Relaxed structures: P42/nmc HfO2(101) on R3m InSe(0001)

2 cells of HfO2(101) on 3 of InSe(0001), with [1-1-1] along [10-10]; the film is strained by −2.3% and −3.7% in the plane and +6.0% along its normal. The learned potential PET-MAD placed the film on the substrate, for up to three pairs of terminations. DFT then relaxed up to 6 Å on each side of the interface, with the rest of the substrate held and the rest of the film rigid, and the same atoms of each slab alone.

The interface (28 Hf, 18 In, 56 O and 18 Se atoms), relaxed in r2SCAN+rVV10:
120
Lattice="0 6.9663 0 -6.033 -3.4832 0 0 0 60.48" pbc="T T F"
Se -6.028 -3.477 7.582
Se -4.017 0.006 7.582
Se -2.006 3.489 7.582
In -6.028 -1.155 8.855
In -2.006 -1.155 8.855
In -4.017 2.328 8.855
In -2.011 -1.161 11.65
In -4.022 2.322 11.65
In 0 2.322 11.65
Se -4.022 0 12.921
Se 0 0 12.921
Se -2.011 3.483 12.921
Se -2.011 -1.161 16.025
Se -4.022 2.322 16.025
Se 0 2.322 16.025
In -4.022 -2.322 17.295
In -2.011 1.161 17.295
In 0 4.644 17.295
In -4.022 -2.322 20.083
In -2.011 1.161 20.083
In 0 4.644 20.083
Se -2.011 -1.161 21.353
Se -4.022 2.322 21.353
Se 0 2.322 21.353
Se -4.022 -2.322 24.457
Se -2.011 1.161 24.457
Se 0 4.644 24.457
In -6.027 -3.478 25.722
In -4.021 -0.008 25.73
In -2.017 3.485 25.72
In -3.99 0.002 28.523
In -0.013 0.013 28.506
In -2.008 3.449 28.502
Se 0 4.642 29.724
Se -2.002 1.157 29.788
Se -4.011 4.629 29.804
O -3.094 -0.375 32.448
O -0.132 1.325 32.452
O -2.952 2.805 32.574
O -5.992 1.11 32.811
Hf -4.055 -2.245 33.009
Hf -4.01 1.216 33.473
Hf -1.044 2.929 33.474
Hf -0.99 6.387 33.518
O -5.025 3.164 34.037
O -2.222 4.782 34.028
O -4.89 -0.811 34.283
O -1.954 1.078 34.331
O -4.15 1.289 35.548
O -1.041 3.087 35.548
O -0.866 6.158 35.716
O -3.906 4.462 36.073
Hf -4.964 -0.675 36.338
Hf -1.977 1.115 36.388
Hf -5.009 2.88 36.603
Hf -1.986 4.626 36.606
O -3.029 -0.447 37.087
O -0.097 1.246 37.085
O -5.879 0.912 37.429
O -2.851 2.633 37.422
O -5.055 2.972 38.685
O -2.039 4.713 38.685
O -4.842 -0.892 39.014
O -1.825 0.85 39.014
Hf -5.923 0.989 39.491
Hf -2.907 2.731 39.491
Hf -5.964 -2.431 39.739
Hf -2.947 -0.689 39.739
O -4.03 1.194 40.22
O -1.014 2.936 40.22
O -3.815 4.296 40.547
O -0.798 6.038 40.547
O -6.032 -2.304 41.792
O -3.015 -0.562 41.792
O -5.818 0.799 42.121
O -2.802 2.541 42.121
Hf -3.883 4.422 42.598
Hf -0.867 6.164 42.598
Hf -3.924 1.002 42.846
Hf -0.907 2.743 42.846
O -5.007 2.885 43.326
O -1.99 4.627 43.326
O -4.791 -0.979 43.654
O -1.774 0.762 43.654
O -3.991 1.129 44.899
O -0.975 2.871 44.899
O -3.778 4.232 45.228
O -0.762 5.973 45.228
Hf -4.859 -0.853 45.705
Hf -1.843 0.888 45.705
Hf -4.9 2.693 45.953
Hf -1.884 4.434 45.953
O -5.983 -2.39 46.433
O -2.966 -0.649 46.433
O -5.767 0.712 46.761
O -2.751 2.453 46.761
O -4.944 2.769 48.012
O -1.927 4.511 48.012
O -4.745 -1.055 48.322
O -1.728 0.686 48.322
Hf -5.822 0.814 48.856
Hf -2.805 2.556 48.856
Hf -5.847 -2.631 49.029
Hf -2.831 -0.89 49.029
O -3.91 0.984 49.595
O -0.893 2.725 49.595
O -3.723 4.14 49.85
O -0.707 5.881 49.85
O -5.886 -2.565 51.081
O -2.87 -0.823 51.081
O -5.725 0.646 51.31
O -2.709 2.387 51.31
Hf -3.787 0.779 52.001
Hf -0.77 2.521 52.001
Hf -3.796 4.266 51.953
Hf -0.779 6.008 51.953
O -4.852 2.615 52.726
O -1.835 4.357 52.726
O -4.737 -1.081 52.889
O -1.72 0.661 52.889

The strained slab of P42/nmc HfO2(101) alone (28 Hf and 56 O atoms), relaxed in r2SCAN+rVV10:
84
Lattice="0 6.9663 0 -6.033 -3.4832 0 0 0 33.6" pbc="T T F"
O -3.095 -0.427 6.606
O -0.068 1.332 6.596
O -2.958 2.818 6.739
O -5.987 1.096 6.894
Hf -4.06 -2.253 7.268
Hf -4.004 1.197 7.596
Hf -1.027 2.911 7.595
Hf -0.993 6.356 7.647
O -5.047 3.127 8.208
O -2.185 4.774 8.216
O -1.94 1.06 8.443
O -4.896 -0.788 8.452
O -4.123 1.286 9.68
O -1.044 3.06 9.683
O -0.87 6.164 9.871
O -3.906 4.456 10.179
Hf -4.965 -0.677 10.508
Hf -1.971 1.106 10.512
Hf -5.004 2.871 10.729
Hf -1.984 4.614 10.728
O -3.03 -0.455 11.226
O -0.09 1.242 11.228
O -5.877 0.911 11.556
O -2.847 2.629 11.552
O -5.052 2.966 12.813
O -2.036 4.708 12.813
O -4.839 -0.897 13.143
O -1.822 0.844 13.143
Hf -5.92 0.984 13.62
Hf -2.903 2.725 13.62
Hf -5.961 -2.437 13.868
Hf -2.944 -0.695 13.868
O -4.027 1.188 14.348
O -1.01 2.93 14.348
O -3.811 4.29 14.675
O -0.795 6.032 14.675
O -6.028 -2.309 15.92
O -3.012 -0.568 15.92
O -5.815 0.793 16.25
O -2.798 2.535 16.25
Hf -3.88 4.417 16.727
Hf -0.863 6.158 16.727
Hf -3.921 0.996 16.975
Hf -0.904 2.738 16.975
O -5.003 2.88 17.455
O -1.987 4.621 17.455
O -4.788 -0.985 17.782
O -1.771 0.757 17.782
O -3.988 1.123 19.027
O -0.972 2.865 19.027
O -3.775 4.226 19.357
O -0.758 5.968 19.357
Hf -4.856 -0.859 19.834
Hf -1.84 0.883 19.834
Hf -4.897 2.687 20.082
Hf -1.88 4.429 20.082
O -5.98 -2.396 20.562
O -2.963 -0.654 20.562
O -5.764 0.706 20.889
O -2.747 2.448 20.889
O -4.94 2.764 22.14
O -1.924 4.505 22.14
O -4.742 -1.061 22.45
O -1.725 0.681 22.45
Hf -5.819 0.809 22.984
Hf -2.802 2.55 22.984
Hf -5.844 -2.637 23.157
Hf -2.828 -0.895 23.157
O -3.906 0.978 23.723
O -0.89 2.72 23.723
O -3.72 4.134 23.979
O -0.703 5.876 23.979
O -5.883 -2.57 25.209
O -2.866 -0.829 25.209
O -5.722 0.64 25.438
O -2.705 2.382 25.438
Hf -3.783 0.774 26.129
Hf -0.767 2.515 26.129
Hf -3.792 4.261 26.082
Hf -0.776 6.002 26.082
O -4.848 2.609 26.854
O -1.832 4.351 26.854
O -4.734 -1.087 27.018
O -1.717 0.655 27.018
